Relaxed structures: amorphous Si46Sr31Al23 oxide

A learned potential made each cell by melting and quenching, and set its density. DFT then relaxed only the atoms.

A cell of the glass (Al8O50Si14Sr10), relaxed in r2SCAN:
82
Lattice="10.5984 0 0 0 10.5984 0 0 0 10.5984" pbc="T T T"
O 6.57 0.015 0.303
O 6.444 7.805 0.389
Al 3.09 8.737 0.359
Sr 10.497 9.829 0.56
Al 1.112 3.594 0.732
O 7.629 2.692 0.902
O 4.733 2.608 0.981
O 8.529 5.174 0.98
O 10.169 3.054 1.3
Al 9.635 6.528 1.369
Al 7.187 1.112 1.484
Si 8.744 3.673 1.632
O 4.167 7.911 1.684
O 1.848 8.927 1.716
Si 5.702 7.455 1.838
O 8.909 8.122 1.758
O 3.858 0.258 1.935
O 8.399 0.017 2.231
O 2.032 3.765 2.213
Si 4.57 1.698 2.27
O 5.842 5.941 2.311
O 1.265 0.973 2.712
O 10.589 6.127 2.715
Si 8.092 9.069 2.737
Al 2.378 10.231 2.744
Sr 2.259 6.427 2.836
O 6.501 8.603 2.825
O 6.087 1.359 2.862
O 8.456 3.584 3.227
Al 2.051 2.447 3.323
O 3.816 2.271 3.599
Sr 6.209 4.091 4.007
Sr 9.737 1.273 4.173
O 8.544 9.142 4.283
O 2.852 9.824 4.382
Sr 5.188 10.172 4.41
Sr 9.681 5.223 4.702
O 1.163 2.529 4.866
O 2.183 7.375 5.42
O 0.208 9.688 5.397
Si 9.446 8.836 5.627
Al 1.869 9.074 5.618
O 1.318 4.917 5.676
O 7.58 5.158 5.778
O 9.691 7.322 5.995
O 8.723 2.108 6.104
Si 1.548 3.397 6.165
O 5.415 4.172 6.504
O 3.077 3.112 6.618
O 5.794 9.589 6.612
Al 1.835 6.24 6.695
O 8.485 9.492 6.795
Si 6.842 4.785 7.135
O 3.399 5.648 7.344
O 2.362 9.217 7.335
Si 4.054 4.151 7.431
O 0.617 3.281 7.482
Si 7.088 9.982 7.461
Si 8.28 2.136 7.619
O 7.162 0.94 7.904
Sr 4.553 7.742 7.918
O 1.291 0.86 7.959
O 7.548 3.564 8.031
O 6.559 5.966 8.202
O 0.873 6.418 8.166
Sr 9.049 7.339 8.356
Si 1.404 9.891 8.477
Si 0.491 2.119 8.609
O 9.482 1.881 8.745
O 7.006 9.045 8.838
O 10.559 9.286 8.76
O 4.402 3.624 8.884
Sr 3.699 1.432 9.72
Si 1.229 6.467 9.765
O 4.571 9.27 9.901
O 2.159 10.029 9.935
O 1.297 2.394 9.99
O 2.581 7.338 9.984
Si 6.149 9.237 10.233
Sr 6.128 4.456 10.437
O 1.404 5.057 10.48
O 10.462 7.099 10.485

A cell of the glass (Al6O49Si15Sr10), relaxed in r2SCAN:
80
Lattice="10.5635 0 0 0 10.5635 0 0 0 10.5635" pbc="T T T"
O 3.825 0.873 0.332
Sr 8.427 1.57 0.405
Sr 5.91 4.489 0.49
O 4.041 6.268 0.502
Si 10.144 5.576 0.749
O 0.536 4.224 0.77
O 7.103 8.613 0.819
O 0.544 6.821 0.963
Sr 2.502 9.229 1.076
O 2.444 2.74 1.579
Si 3.613 1.615 1.752
O 8.995 5.272 1.827
O 0.274 9.494 1.83
Si 0.865 3.086 1.932
O 10.306 1.992 2.057
Sr 2.381 5.697 2.067
O 5 2.335 2.233
O 8.36 10.411 2.273
Si 7.406 9.002 2.354
O 7.34 3.309 2.498
O 6.574 5.786 2.697
O 3.152 0.44 2.754
Si 7.866 4.884 2.933
Si 9.691 9.553 2.899
O 8.721 8.176 2.951
Si 6.104 2.654 3.445
O 1.041 3.895 3.353
O 2.851 7.553 3.406
O 6.212 9.192 3.406
O 6.843 1.366 4.117
Sr 9.316 2.126 4.291
O 8.527 4.65 4.369
O 9.956 10.103 4.406
Al 3.105 0.448 4.524
O 5.484 3.63 4.514
Sr 5.094 6.149 4.526
Al 6.186 10.386 4.736
Al 1.863 3.558 4.894
Si 2.294 7.973 4.852
O 2.605 2.019 5.041
O 2.259 9.589 5.084
O 4.635 0.276 5.301
O 2.873 4.904 5.299
O 0.716 7.655 5.257
Al 10.417 9.147 5.834
Sr 9.757 5.81 5.93
O 0.439 3.383 5.981
O 3.238 7.325 6.028
O 7.101 9.819 6.104
O 9.089 8.188 6.623
Sr 4.53 2.585 6.674
O 6.58 7.268 6.697
O 5.045 5.195 6.958
Al 3.184 5.671 6.957
Si 7.563 8.608 7.027
O 0.436 10.192 7.086
Si 0.845 3.374 7.592
Sr 3.162 9.346 7.632
O 2.165 4.298 7.726
Si 6.283 5.965 7.654
O 7.766 5.248 7.768
O 10.05 4.143 8.139
O 4.355 0.701 8.251
O 0.982 1.909 8.268
O 3.297 6.715 8.478
Si 0.473 0.334 8.569
O 7.421 8.796 8.632
Si 8.754 4.651 8.972
O 5.849 6.285 9.193
O 9.634 0.337 9.344
O 1.485 9.926 9.415
Si 4.897 1.268 9.643
O 5.125 2.839 9.577
Si 4.363 6.932 9.656
O 4.667 8.548 9.772
O 7.996 3.673 9.927
O 9.38 5.897 9.865
Al 6.311 9.242 9.931
O 6.243 0.417 10.119
Sr 9.739 8.599 10.242

A cell of the glass (Al8O49Si14Sr9), relaxed in r2SCAN:
80
Lattice="10.4872 0 0 0 10.4872 0 0 0 10.4872" pbc="T T T"
O 2.843 1.361 0.145
Al 3.674 10.331 0.1
Si 4.972 3.803 0.224
O 0.846 3.138 0.755
O 9.279 5.355 0.868
Sr 0.609 0.767 1.254
Al 0.082 4.381 1.647
Sr 7.613 9.818 1.697
O 4.305 9.872 1.708
O 8.695 1.533 1.79
O 5.039 4.047 1.806
O 1.375 5.543 1.895
O 3.37 7.437 1.916
O 6.07 7.832 2.002
O 9.917 9.185 2.042
Sr 6.994 5.393 2.345
Si 4.625 8.409 2.358
Sr 4.874 1.814 2.718
Si 2.239 6.578 2.692
O 2.294 1.491 3.106
Si 8.673 2.426 3.112
O 9.735 3.731 3.093
Si 10.249 8.431 3.39
O 1.22 7.634 3.457
O 7.257 2.983 3.647
O 9.065 7.398 3.817
O 6.373 0.074 3.867
O 3.074 5.927 3.933
O 4.569 8.604 4.047
O 9.248 1.41 4.315
Si 2.242 1.91 4.617
O 0.079 9.518 4.6
O 2.236 3.558 4.834
Si 5.802 9.429 4.825
O 7.069 5.821 4.99
Si 3.076 4.91 5.201
Si 10.158 0.473 5.273
O 3.646 1.442 5.348
Al 8.126 7.259 5.295
O 1.068 1.254 5.512
O 4.656 4.641 5.512
Sr 10.312 4.736 5.522
O 6.934 8.508 5.521
Sr 2.475 8.138 5.607
Sr 7.405 1.952 6.078
Si 6.058 5.232 6.122
O 5.075 9.992 6.209
O 2.204 5.678 6.308
O 9.261 0.173 6.549
O 9.298 6.986 6.553
Si 4.049 0.693 6.738
O 9.693 2.97 6.877
O 6.809 4.117 7.07
O 5.801 6.288 7.347
O 2.8 10.398 7.416
O 4.869 1.707 7.648
O 1.024 8.512 7.705
Al 9.923 7.738 8.049
O 3.525 7.951 7.964
Sr 6.256 8.575 8.143
Al 8.97 0.171 8.289
O 7.323 0.773 8.372
Si 10.232 2.849 8.395
Si 2.422 9.058 8.365
Al 6.719 5.218 8.506
O 1.321 3.284 8.586
Sr 2.459 5.817 8.745
O 8.883 8.976 8.748
O 10.044 1.344 9.036
Al 5.8 1.225 9.084
O 7.99 6.227 9.114
O 0.033 6.384 9.111
O 9.294 3.955 9.193
O 5.128 10.182 9.618
Si 9.3 5.485 9.733
O 2.359 9.34 9.94
O 5.905 4.885 9.958
Al 2.151 2.87 10.121
O 3.478 4.021 10.077
O 5.591 2.309 10.429

A cell of the glass (Al6O49Si15Sr10), relaxed in r2SCAN:
80
Lattice="10.5635 0 0 0 10.5635 0 0 0 10.5635" pbc="T T T"
Si 2.715 7.74 0.112
O 6.277 7.653 0.335
Si 5.465 6.286 0.614
O 7.885 9.616 0.617
Al 8.907 0.503 0.677
O 8.615 3.854 0.822
O 0.633 4.213 0.752
O 3.875 6.829 0.829
O 4.121 2.506 1.049
Si 0.314 8.996 1.131
O 1.962 8.662 1.265
O 10.448 10.529 1.324
O 8.005 1.527 1.851
O 5.839 5.742 2.091
Si 8.509 3.015 2.267
O 10.172 8.136 2.281
Si 3.593 2.197 2.547
Al 0.698 4.036 2.497
O 2.221 3.242 2.809
O 3.024 0.715 2.919
O 9.965 2.94 2.978
O 7.446 3.896 3.127
O 8.241 6.445 3.075
Sr 7.861 9.205 3.084
Si 6.992 5.447 3.204
O 0.504 5.511 3.394
Al 9.942 6.813 3.371
Sr 3.272 9 3.446
O 4.583 2.684 3.718
O 5.779 8.477 3.902
Sr 3.59 4.815 4.245
Sr 1.059 1.225 4.294
O 9.498 10.322 4.507
O 6.129 5.805 4.557
Si 5.516 7.303 4.952
O 9.845 7.623 4.955
O 3.92 7.158 5.087
O 1.377 9.245 5.057
O 7.535 1.764 5.406
Si 10.356 9.137 5.393
Sr 5.017 1.667 5.872
Al 8.621 0.341 6.071
O 1.988 5.067 6.148
O 2.436 1.502 6.288
Sr 10.206 5.428 6.341
O 7.12 9.991 6.316
O 4.386 3.995 6.402
O 8.146 4.305 6.415
O 6.242 7.496 6.436
Si 7.844 2.757 6.663
O 9.816 9.696 6.8
O 9.217 1.833 7.068
Sr 2.545 7.694 7.07
Si 3.09 4.546 7.201
Si 6.37 8.94 7.227
O 4.831 9.419 7.471
Sr 6.121 5.182 7.671
O 6.669 2.666 7.797
Si 2.322 1.716 7.872
O 0.311 7.031 7.955
O 2.501 3.351 8.194
O 3.573 5.725 8.193
O 3.615 1.048 8.634
O 0.974 1.281 8.617
Al 9.942 1.922 8.68
O 7.113 8.632 8.656
O 9.961 3.666 9.014
Al 4.217 10.051 9.002
Si 0.146 7.05 9.519
O 3.192 8.7 9.488
O 8.759 1.298 9.761
O 5.552 5.091 10.136
O 9.625 5.992 10.128
O 5.576 10.175 10.113
Sr 6.254 2.273 10.239
O 1.633 6.638 10.184
O 10.455 8.505 10.202
Si 6.747 9.041 10.196
Sr 2.987 4.315 10.377
Si 9.843 4.399 10.431

A cell of the glass (Al8O49Si14Sr9), relaxed in r2SCAN:
80
Lattice="10.4872 0 0 0 10.4872 0 0 0 10.4872" pbc="T T T"
O 4.056 5.038 0.195
Si 3.83 10.037 0.254
Si 8.722 8.523 0.524
O 10.32 8.683 0.514
O 4.157 8.476 0.583
O 8.107 10.113 0.601
Sr 1.851 7.576 1.117
Al 1.781 3.28 1.432
O 5.954 3.772 1.41
O 0.829 1.858 1.681
O 7.924 2.169 1.66
Si 4.508 4.455 1.688
O 3.479 0.15 1.793
O 8.077 7.735 1.798
O 0.914 4.8 1.875
Si 7.901 0.541 2.024
O 3.363 3.417 2.127
O 8.251 4.841 2.132
Si 7.278 3.513 2.384
Sr 5.824 8.308 2.666
O 6.591 0.121 2.813
O 9.254 0.254 2.848
O 4.658 5.641 2.8
Al 8.488 6.449 2.917
Al 0.328 0.898 3.061
O 10.208 6.676 3.218
O 1.442 9.93 3.196
Si 2.999 10.383 3.325
Si 0.781 5.456 3.381
O 2.173 6.229 3.738
O 6.926 3.329 3.925
O 3.8 9.195 4.136
Al 3.751 5.753 4.342
O 7.482 6.881 4.272
O 3.101 1.152 4.387
O 0.404 4.378 4.495
O 0.55 1.482 4.712
Sr 6.49 1.168 5.197
Sr 0.431 8.58 5.236
O 6.126 9.012 5.245
O 4.463 7.018 5.281
Si 1.913 1.381 5.531
O 4.113 4.457 5.496
Si 4.607 8.593 5.519
Al 7.726 8.04 5.675
O 8.559 9.74 5.701
Sr 6.757 5.009 5.759
Al 0.79 4.229 6.164
O 2.168 2.899 6.256
O 9.345 7.303 6.264
O 1.905 0.238 6.668
Si 3.748 3.429 6.687
O 4.753 2.224 6.817
O 1.542 5.659 6.784
O 7.548 3.101 7.037
O 4.096 9.105 6.98
Si 8.609 10.352 7.212
O 9.513 1.238 7.291
O 10.126 3.774 7.327
O 7.149 7.385 7.275
O 1.586 8.139 7.625
O 7.11 0.211 7.704
Si 8.962 2.737 7.714
Al 2.589 9.564 7.816
Si 1.206 6.619 8.028
Al 8.874 7.549 8.023
O 3.632 4.142 8.184
O 9.397 9.324 8.18
O 10.214 6.483 8.687
Sr 5.992 8.794 8.855
Sr 6.17 2.096 8.968
O 8.818 2.689 9.338
O 2.192 6.136 9.304
Si 2.93 4.685 9.55
O 2.566 10.015 9.587
O 8.092 7.723 9.741
Sr 10.426 0.51 9.936
O 5.025 0.324 10.044
O 1.851 3.63 10.153
Sr 9.675 4.673 10.362

A cell of the glass (Al8O50Si14Sr10), relaxed in r2SCAN:
82
Lattice="10.5984 0 0 0 10.5984 0 0 0 10.5984" pbc="T T T"
O 8.674 2.199 0.144
O 6.733 7.223 0.093
O 1.622 4.582 0.474
O 4.253 4.643 0.483
Al 10.03 1.155 0.592
Al 2.765 1.599 0.694
O 7.918 4.889 0.817
O 10.525 6.656 0.793
O 4.365 8.236 1.012
O 9.676 10.068 1.073
O 5.794 10.563 1.119
O 3.139 10.58 1.223
O 6.014 2.939 1.293
Al 7.718 3.2 1.265
Si 2.972 4.394 1.45
Si 4.457 9.762 1.627
O 2.876 2.835 1.94
Sr 1.921 7.799 2.212
Sr 5.606 5.906 2.295
O 10.323 1.343 2.435
O 2.984 5.529 2.587
Si 9.907 10.296 2.665
Sr 9.328 5.593 2.822
O 8.26 3.001 2.89
O 4.587 9.826 3.24
O 0.391 9.326 3.27
O 8.469 10.204 3.438
Sr 5.629 1.979 3.524
Al 9.633 2.41 3.791
O 5.254 7.378 4.12
O 10.315 3.908 4.32
O 5.29 4.344 4.283
O 7.52 5.777 4.399
O 2.826 8.23 4.436
Si 4.372 8.687 4.458
O 0.444 6.363 4.565
Si 8.562 0.05 5.05
O 9.714 1.185 5.032
Si 6.581 4.727 5.184
Sr 3.356 5.703 5.16
O 7.127 0.788 5.302
Si 0.252 4.989 5.414
O 7.301 3.339 5.613
Sr 0.677 8.632 5.563
O 4.97 9.31 5.8
Sr 6.921 7.809 5.919
O 8.84 9.348 5.93
O 1.537 4.463 6.171
Si 6.833 1.991 6.443
O 5.264 1.916 6.649
O 9.699 5.344 6.6
O 6.125 5.514 6.608
Sr 3.957 0.022 7.442
O 2.386 8.44 7.437
O 7.929 1.834 7.596
O 3.838 4.818 7.649
O 1.697 0.913 7.933
Si 5.23 5.424 8.017
Si 9.828 5.967 8.058
O 10.586 7.455 8.065
Sr 2.121 3.394 8.237
O 5.181 6.957 8.567
Si 1.474 8.048 8.639
O 8.408 6.25 8.757
Si 0.843 0.39 9.137
O 0.15 5.084 9.094
O 9.853 0.648 9.226
Al 8.13 1.327 9.204
O 6.086 4.562 9.207
O 5.094 9.623 9.417
O 1.011 9.379 9.503
O 6.186 1.673 9.632
O 1.931 6.921 9.746
O 7.562 10.275 9.681
O 3.678 2.241 9.957
Al 7.287 5.683 10.007
Al 5.253 7.929 10.024
Si 6.077 0.126 10.113
Sr 9.023 8.465 10.072
Al 5.154 3.183 10.339
Si 0.864 5.827 10.396
O 1.138 1.288 10.561
